Relaxed crystal structures

ScPO4 (I41/amd), relaxed in HSE06:
{"group": "I4_1/amd", "origin": 2, "cell": {"a": 6.602, "c": 5.776}, "sites": [["Sc", "4a", 0, 0.75, 0.125], ["P", "4b", 0, 0.25, 0.375], ["O", "16h", 0, 0.0705, 0.2062]]}

ThO(CO3) (Amm2), relaxed in HSE06:
{"group": "Amm2", "cell": {"a": 5.043, "b": 3.964, "c": 7.024}, "sites": [["Th", "2a", 0, 0, 0], ["O", "2a", 0, 0, 0.6648], ["O", "4c", 0.2774, 0, 0.3358], ["C", "2b", 0.5, 0, 0.2501], ["O", "2b", 0.5, 0, 0.0683]]}

SrCa(O2)2 (I41/amd), relaxed in HSE06:
{"group": "I4_1/amd", "origin": 1, "cell": {"a": 4.846, "c": 13.355}, "sites": [["Sr", "4a", 0, 0, 0], ["Ca", "4b", 0, 0, 0.5], ["O", "8e", 0, 0, 0.1979], ["O", "8e", 0, 0, 0.3079]]}

SrCa(O2)2 (P2/c), relaxed in HSE06:
{"group": "P2/c", "cell": {"a": 6.957, "b": 3.761, "c": 7.203, "beta": 117.57}, "sites": [["Ca", "2e", 0, 0.6409, 0.25], ["Sr", "2f", 0.5, 0.1477, 0.25], ["O", "4g", 0.2436, 0.1472, 0.4109], ["O", "4g", 0.2309, 0.3519, 0.5783]]}

SbPO4 (Cm), relaxed in HSE06:
{"group": "Cm", "cell": {"a": 7.083, "b": 6.809, "c": 4.84, "beta": 130.81}, "sites": [["Sb", "2a", 0, 0, 0], ["P", "2a", 0.4105, 0, 0.8688], ["O", "2a", 0.1529, 0, 0.7719], ["O", "2a", 0.3391, 0, 0.4891], ["O", "4b", 0.5633, 0.1816, 0.0807]]}

AsPO4 (Cm), relaxed in r2SCAN:
{"group": "Cm", "cell": {"a": 6.716, "b": 6.591, "c": 4.595, "beta": 129.58}, "sites": [["As", "2a", 0, 0, 0], ["P", "2a", 0.3925, 0, 0.8503], ["O", "2a", 0.1172, 0, 0.7405], ["O", "2a", 0.321, 0, 0.4518], ["O", "4b", 0.5481, 0.1872, 0.0673]]}

AsPO4 (P1), relaxed in HSE06:
{"group": "P1", "cell": {"a": 4.592, "b": 5.1, "c": 4.731, "alpha": 121.89, "beta": 117.21, "gamma": 82.76}, "sites": [["As", "1a", 0.978, 0.022, 0], ["P", "1a", 0.3928, 0.3755, 0.8927], ["O", "1a", 0.2911, 0.1122, 0.9236], ["O", "1a", 0.1485, 0.3181, 0.4977], ["O", "1a", 0.4023, 0.6982, 0.186], ["O", "1a", 0.7356, 0.3078, -0.098]]}

AsPO4 (Cc), relaxed in r2SCAN:
{"group": "Cc", "cell": {"a": 6.713, "b": 6.611, "c": 9.186, "beta": 129.55}, "sites": [["As", "4a", 0, 0.0139, 0], ["P", "4a", 0.3926, -0.003, 0.425], ["O", "4a", 0.1174, -0.0085, 0.3703], ["O", "4a", 0.321, 0.0067, 0.2258], ["O", "4a", 0.5423, 0.188, 0.534], ["O", "4a", 0.5541, -0.1852, 0.533]]}

AsPO4 (Cc), relaxed in r2SCAN:
{"group": "Cc", "cell": {"a": 6.956, "b": 6.751, "c": 6.817, "beta": 96.8}, "sites": [["As", "4a", 0.01, -0.2094, 0], ["P", "4a", 0.5746, -0.2411, -0.0416], ["O", "4a", 0.4501, -0.0675, -0.0147], ["O", "4a", 0.776, -0.2275, 0.0882], ["O", "4a", -0.0236, 0.0674, 0.0208], ["O", "4a", 0.1363, -0.234, 0.2444]]}

AsPO4 (Cc), relaxed in HSE06:
{"group": "Cc", "cell": {"a": 6.811, "b": 6.612, "c": 9.286, "beta": 129}, "sites": [["As", "4a", 0, 0.0146, 0], ["P", "4a", 0.3849, -0.0029, 0.4207], ["O", "4a", 0.1202, -0.0099, 0.3749], ["O", "4a", 0.3088, 0.0081, 0.2226], ["O", "4a", 0.5307, 0.1881, 0.5258], ["O", "4a", 0.5435, -0.1849, 0.5231]]}

AsPO4 (P21), relaxed in r2SCAN:
{"group": "P2_1", "cell": {"a": 6.395, "b": 5.193, "c": 4.686, "beta": 94.77}, "sites": [["As", "2a", 0.2735, 0, 0.7292], ["P", "2a", 0.2439, 0.3931, 0.2213], ["O", "2a", 0.1974, 0.1399, 0.387], ["O", "2a", 0.315, 0.3009, 0.9249], ["O", "2a", 0.433, 0.5381, 0.3656], ["O", "2a", 0.0554, 0.5644, 0.1916]]}

AsPO4 (P21), relaxed in HSE06:
{"group": "P2_1", "cell": {"a": 6.426, "b": 5.327, "c": 4.716, "beta": 94.35}, "sites": [["As", "2a", 0.2755, 0, 0.7307], ["P", "2a", 0.2452, 0.385, 0.2226], ["O", "2a", 0.2026, 0.142, 0.3952], ["O", "2a", 0.3145, 0.289, 0.9299], ["O", "2a", 0.4336, 0.529, 0.3591], ["O", "2a", 0.0573, 0.5493, 0.192]]}
